Relaxed structures from a DFT study of amorphous Mo80O20; melt-quenched

They can include metastable forms, forms that only their symmetry keeps from distorting, and reference structures, such as a clean host or a free molecule. Many lattices were held, and may come from another functional. Learned potentials proposed many of the starting structures, and made any amorphous part.

A cell of the glass (112 Mo and 28 O atoms), relaxed in PBEsol with its volume free:
140
Lattice="12.5531 0 0 0 12.5531 0 0 0 12.5531" pbc="T T T"
Mo 7.881 6.978 0.01
Mo 7.113 4.289 0.101
Mo 3.339 8.405 0.389
Mo 4.423 3.298 0.614
Mo 4.505 0.439 0.664
Mo 12.108 4.877 0.832
O 1.196 8.216 0.768
O 11.287 8.345 0.809
O 9.425 9.985 1.075
Mo 6.977 1.782 1.165
Mo 9.316 3.57 1.247
Mo 2.384 5.335 1.247
O 10.435 12.243 1.161
Mo 1.761 0.168 1.364
Mo 12.36 11.33 1.445
O 0.338 1.645 1.532
Mo 5.057 6.121 1.464
Mo 2.029 2.936 1.609
Mo 6.136 8.698 1.805
Mo 9.534 8.066 1.855
O 3.19 7.064 1.958
Mo 1.446 9.706 2.105
Mo 6.485 11.781 2.061
Mo 9.078 0.832 2.231
Mo 11.9 7.062 2.316
Mo 3.836 10.67 2.271
Mo 7.925 6.027 2.39
O 3.449 0.179 2.509
Mo 11.412 2.668 2.594
Mo 6.467 3.909 2.599
Mo 8.232 10.175 2.729
Mo 4.689 1.844 2.972
Mo 10.371 5.357 3.24
Mo 4.125 8.27 3.322
Mo 0.422 4.56 3.401
O 11.41 10.98 3.371
Mo 3.622 3.911 3.494
O 0.473 8.411 3.523
O 1.743 2.93 3.65
O 5.186 11.39 3.625
O 12.074 1.095 3.751
Mo 8.769 3.333 3.828
Mo 5.447 6.109 3.849
Mo 7.473 1.141 4.175
Mo 9.645 11.64 4.233
O 1.698 5.992 4.363
Mo 9.62 7.606 4.361
Mo 6.949 8.533 4.38
Mo 6.796 11.221 4.741
O 1.817 0.387 4.785
O 5.413 1.392 4.752
Mo 11.617 9.391 4.822
Mo 0.081 11.905 4.76
Mo 10.382 1.339 4.893
Mo 7.567 5.695 4.963
Mo 12.416 6.885 4.971
Mo 1.744 9.331 4.994
Mo 0.576 2.149 5.146
Mo 6.078 3.296 5.177
Mo 2.959 7.149 5.416
O 3.007 3.906 5.482
Mo 4.468 9.937 5.457
Mo 11.141 3.783 5.577
Mo 8.941 9.791 5.658
Mo 1.3 4.935 6.118
Mo 4.608 4.943 6.131
Mo 2.329 11.643 6.141
O 4.377 11.893 6.066
Mo 9.712 5.671 6.152
Mo 5.645 7.511 6.303
Mo 8.276 2.854 6.377
Mo 5.891 0.606 6.58
Mo 8.425 12.479 6.71
Mo 10.764 11.287 6.812
O 1.336 1.79 6.938
Mo 8.273 7.703 6.975
O 4.205 1.856 7.085
O 3.928 7.149 7.236
Mo 10.808 8.294 7.219
Mo 6.554 9.96 7.174
Mo 0.485 10.066 7.247
Mo 0.927 7.486 7.372
Mo 10.286 1.585 7.479
Mo 2.712 3.263 7.49
Mo 7.176 5.204 7.508
Mo 12.471 0.332 7.568
Mo 3.092 9.012 7.602
Mo 11.676 5.701 7.659
Mo 12.516 3.149 7.809
O 2.826 12.398 7.936
Mo 5.661 2.924 8.066
Mo 4.543 11.274 8.152
Mo 8.834 10.355 8.406
Mo 9.71 3.971 8.483
Mo 4.762 5.676 8.548
O 2.291 7.349 8.884
Mo 6.776 8.023 8.939
Mo 6.861 0.306 8.975
Mo 3.846 1.258 9.008
Mo 1.581 5.286 8.979
Mo 9.393 6.249 9.163
O 0.823 0.434 9.367
O 7.074 2.364 9.463
Mo 11.485 10.276 9.49
Mo 2.014 11.379 9.496
O 4.9 7.498 9.656
Mo 9.797 12.369 9.738
Mo 7.124 4.46 9.828
Mo 11.89 7.534 9.773
Mo 1.262 2.367 9.875
Mo 11.052 2.077 9.959
Mo 3.769 3.724 9.998
Mo 1.552 8.958 9.962
Mo 9.375 8.637 10.09
Mo 4.213 9.467 10.091
Mo 6.849 10.416 10.126
Mo 12.051 4.728 10.217
Mo 3.08 6.715 10.714
Mo 4.639 12.112 10.739
Mo 5.626 2.125 11.044
Mo 8.402 2.139 11.095
O 6.703 5.949 11.168
O 9.178 6.175 11.214
Mo 0.072 12.441 11.208
O 8.524 11.195 11.26
Mo 9.848 4.196 11.433
Mo 4.856 5.171 11.61
Mo 5.624 7.861 11.588
Mo 2.754 1.444 11.701
Mo 1.843 4.231 11.676
Mo 0.957 6.809 11.859
Mo 12.507 9.468 12.03
Mo 10.505 10.976 12.021
Mo 7.121 12.473 11.956
Mo 10.806 6.842 12.149
Mo 2.384 10.982 12.11
Mo 12.403 2.531 12.314
Mo 10.265 1.204 12.368
Mo 7.872 9.491 12.439
Mo 5.196 10.361 12.525

A cell of the glass (112 Mo and 28 O atoms), relaxed in PBEsol with its volume free:
140
Lattice="12.5061 0 0 0 12.5061 0 0 0 12.5061" pbc="T T T"
O 1.178 8.923 0.011
Mo 2.891 4.367 0.128
Mo 4.639 11.674 0.143
Mo 7.436 10.479 0.41
Mo 11.067 8.033 0.512
Mo 1.954 2.005 0.553
O 9.796 6.416 0.631
Mo 11.996 2.746 0.792
Mo 1.878 11.996 0.841
Mo 9.46 1.345 0.895
Mo 6.109 7.752 0.937
Mo 7.788 3.241 1.042
O 9.911 11.779 1.029
Mo 10.061 4.486 1.158
Mo 1.338 6.789 1.276
Mo 6.602 0.668 1.438
Mo 8.627 7.955 1.414
Mo 11.889 12.417 1.501
O 5.066 1.939 1.727
O 4.866 4.627 1.754
O 2.925 7.983 1.8
Mo 3.649 10.02 1.841
Mo 0.343 9.574 1.896
O 6.956 9.26 2.043
Mo 6.655 5.582 2.101
Mo 1.419 4.295 2.302
Mo 3.87 6.22 2.344
Mo 10.46 10.145 2.262
Mo 3.733 0.468 2.465
Mo 3.706 3.255 2.608
Mo 5.994 11.026 2.646
O 12.217 3.294 2.852
Mo 8.744 12.117 2.884
O 7.007 3.736 3.001
O 10.664 5.735 3.001
Mo 0.963 1.602 3.135
Mo 10.618 2.027 3.128
Mo 0.058 6.599 3.25
Mo 8.899 4.572 3.284
Mo 10.301 7.801 3.447
Mo 1.625 11.197 3.407
Mo 8.09 2.018 3.593
O 4.38 9.155 3.636
Mo 2.351 8.426 3.847
Mo 8.114 9.311 3.785
Mo 11.819 12.004 3.943
O 4.157 1.892 4.047
Mo 5.911 0.771 4.082
Mo 4.963 7.234 4.256
Mo 2.536 5.588 4.369
Mo 12.242 9.304 4.467
Mo 4.115 10.992 4.591
Mo 7.922 6.73 4.692
O 6.61 8.339 4.687
Mo 0.2 4.041 4.837
Mo 2.495 2.934 4.896
Mo 10.621 5.541 5.125
O 6.077 5.644 5.148
Mo 9.814 10.427 5.189
Mo 9.762 0.411 5.28
Mo 7.131 11.618 5.279
Mo 1.922 0.172 5.436
Mo 9.923 3.086 5.618
Mo 12.232 1.616 5.704
Mo 7.755 4.235 5.704
Mo 0.573 7.149 5.655
O 3.915 0.07 5.979
Mo 9.82 7.981 5.972
Mo 4.524 4.652 6.101
Mo 3.399 7.359 6.157
Mo 1.92 9.843 6.176
O 5.61 10.431 6.157
O 6.1 3.096 6.257
Mo 7.645 1.524 6.377
Mo 7.261 9.133 6.512
O 3.668 2.75 6.572
Mo 12.079 11.577 6.567
Mo 5.189 1.317 7.014
Mo 1.838 5.225 7.021
Mo 6.544 6.571 7.051
Mo 11.851 9.228 7.142
Mo 1.602 2.61 7.348
Mo 9.127 5.568 7.287
Mo 4.116 9.436 7.306
Mo 11.586 3.993 7.408
Mo 9.102 11.352 7.585
Mo 10.326 1.12 7.806
Mo 11.554 6.655 7.782
O 12.232 2.023 7.932
Mo 3.127 12.065 7.873
Mo 6.136 11.417 7.962
Mo 1.669 7.705 8.169
Mo 6.47 3.632 8.264
Mo 8.863 8.292 8.29
Mo 4.51 6.138 8.371
Mo 3.671 3.531 8.493
Mo 9.062 3.233 8.703
Mo 0.985 0.437 8.77
Mo 7.569 0.904 8.78
Mo 6.154 8.412 9
Mo 1.525 10.228 9.047
O 9.635 10.053 9.123
Mo 11.404 11.313 9.146
Mo 0.665 5.043 9.324
Mo 7.457 5.778 9.371
Mo 4.848 1.284 9.602
Mo 11.643 8.696 9.655
Mo 7.68 10.462 9.714
Mo 3.571 8.369 9.81
Mo 4.463 10.913 9.77
Mo 11.972 2.642 9.91
Mo 10.34 5.044 9.92
O 11.84 6.54 9.852
Mo 2.887 5.735 10.199
Mo 9.57 0.693 10.466
Mo 2.275 2.717 10.468
Mo 5.172 4.025 10.563
O 8.961 6.315 10.644
Mo 2.474 0.049 10.764
Mo 7.358 2.578 10.906
Mo 5.687 6.742 10.918
Mo 0.962 7.682 10.879
O 10.162 8.418 11.096
O 10.957 11.643 11.145
Mo 6.499 12.397 11.081
Mo 8.106 8.126 11.203
O 8.402 11.574 11.322
Mo 12.248 0.788 11.445
Mo 9.877 3.081 11.486
Mo 5.546 9.43 11.561
Mo 0.169 10.49 11.603
O 4.258 5.502 11.731
Mo 2.735 9.947 11.684
Mo 0.541 4.632 11.99
Mo 9.923 10.096 12.247
Mo 4.468 1.8 12.3
O 5.972 3.201 12.28
O 12.45 6.555 12.324
Mo 7.977 5.708 12.403
Mo 3.748 7.463 12.429

A cell of the glass (112 Mo and 28 O atoms), relaxed in PBEsol with its volume free:
140
Lattice="12.5157 0 0 0 12.5157 0 0 0 12.5157" pbc="T T T"
Mo 5.392 10.994 0.122
Mo 12.017 1.736 0.244
Mo 11.713 7.702 0.21
Mo 10.144 3.539 0.298
O 1.08 10.916 0.418
Mo 8.083 5.067 0.491
Mo 3.854 0.917 0.643
Mo 6.351 7.011 0.632
O 9.849 11.598 0.714
O 2.631 7.63 0.833
Mo 1.874 2.473 1.05
Mo 6.08 2.793 1.125
Mo 7.24 9.276 1.127
Mo 10.046 9.515 1.077
Mo 0.386 4.535 1.276
Mo 4.368 8.792 1.314
Mo 7.903 11.712 1.421
Mo 10.656 5.761 1.593
Mo 3.944 6.152 1.637
Mo 0.795 0.058 1.85
Mo 8.334 1.945 1.755
Mo 0.67 9.604 1.912
Mo 0.991 7.181 1.957
O 2.357 4.237 2.084
Mo 3.457 11.152 2.067
Mo 10.33 0.072 2.49
Mo 5.646 0.637 2.473
Mo 11.527 2.74 2.514
Mo 8.558 7.179 2.484
Mo 4.15 3.26 2.61
Mo 6.592 5.086 2.772
Mo 9.045 4.226 3.031
O 4.001 7.688 3.045
Mo 11.079 7.999 2.95
Mo 5.891 10.567 3.005
Mo 2.751 0.828 3.223
O 4.494 5.109 3.234
Mo 5.993 8.057 3.311
Mo 8.744 9.874 3.51
Mo 11.551 10.544 3.482
Mo 12.446 5.497 3.744
Mo 1.564 3.155 3.766
O 1.627 6.693 3.851
Mo 7.791 12.444 3.905
Mo 1.69 10.847 4.025
Mo 12.445 0.629 4.108
Mo 6.866 2.499 4.136
Mo 9.705 1.816 4.3
Mo 3.759 9.23 4.381
Mo 10.051 6.009 4.647
Mo 0.808 8.399 4.798
Mo 4.351 1.894 4.939
O 9.933 3.83 4.907
Mo 7.631 6.665 4.864
Mo 4.294 11.635 4.856
Mo 5.304 4.724 5.09
Mo 2.09 5.278 5.274
Mo 11.937 3.601 5.412
O 3.915 6.175 5.417
Mo 10.595 8.481 5.352
Mo 6.884 9.826 5.44
O 0.826 2.066 5.459
Mo 9.883 11.727 5.462
Mo 8.01 4.182 5.663
O 9.02 9.835 5.667
O 2.679 8.32 5.847
Mo 1.995 0.259 5.878
Mo 6.396 0.281 6.02
Mo 12.259 10.952 6.048
Mo 5.064 7.683 6.147
O 10.018 1.144 6.177
Mo 12.076 6.245 6.343
Mo 2.608 2.771 6.413
O 7.064 7.887 6.416
Mo 2.33 10.15 6.782
Mo 5.72 3.063 6.986
Mo 8.227 1.632 7.064
Mo 5.116 10.326 7.051
O 9.201 3.519 7.193
O 0.262 0.08 7.266
Mo 3.97 5.228 7.308
Mo 6.574 5.918 7.419
Mo 2.037 7.21 7.441
Mo 4.269 0.368 7.509
Mo 12.329 8.63 7.594
Mo 10.088 9.997 7.641
Mo 1.36 4.546 7.675
Mo 10.756 0.268 7.919
Mo 11.069 4.221 7.879
Mo 10.23 6.712 7.939
O 8.921 8.358 8.027
Mo 7.836 11.526 8.061
O 11.191 2.215 8.302
Mo 6.98 8.825 8.277
O 8.318 5.86 8.428
Mo 1.984 0.47 8.541
Mo 0.297 10.969 8.673
Mo 3.509 2.753 8.842
Mo 8.064 3.867 8.831
Mo 4.565 7.512 8.881
Mo 0.463 2.688 9.076
Mo 3.245 10.434 9.102
Mo 6 1.685 9.17
Mo 0.025 6.051 9.224
O 11.416 7.753 9.228
O 5.156 9.532 9.236
Mo 5.529 4.567 9.483
Mo 1.812 8.41 9.629
Mo 8.304 0.918 9.709
Mo 6.036 11.364 9.688
Mo 2.744 5.408 9.772
Mo 8.985 9.033 9.948
Mo 10.115 11.589 9.967
Mo 10.342 2.447 10.184
Mo 7.274 6.386 10.28
O 9.259 6.99 10.394
Mo 11.675 9.524 10.354
Mo 3.992 0.223 10.505
Mo 12.277 0.44 10.55
O 2.84 3.554 10.644
Mo 10.061 5.144 10.928
Mo 6.327 8.769 11.023
Mo 1.74 11.344 11.035
Mo 1.95 1.79 11.122
Mo 7.616 3.161 11.24
Mo 12.514 4.035 11.215
O 11.977 6.098 11.182
Mo 4.24 7.114 11.188
Mo 4.622 2.778 11.326
Mo 7.933 10.989 11.329
O 0.665 8.341 11.359
Mo 1.494 6.498 11.815
O 4.415 9.182 11.816
Mo 6.57 0.736 11.95
Mo 9.537 0.852 12.173
Mo 5.399 4.92 12.283
O 3.34 5.558 12.316
Mo 8.956 7.593 12.314
O 3.439 11.626 12.259
Mo 11.708 11.356 12.435
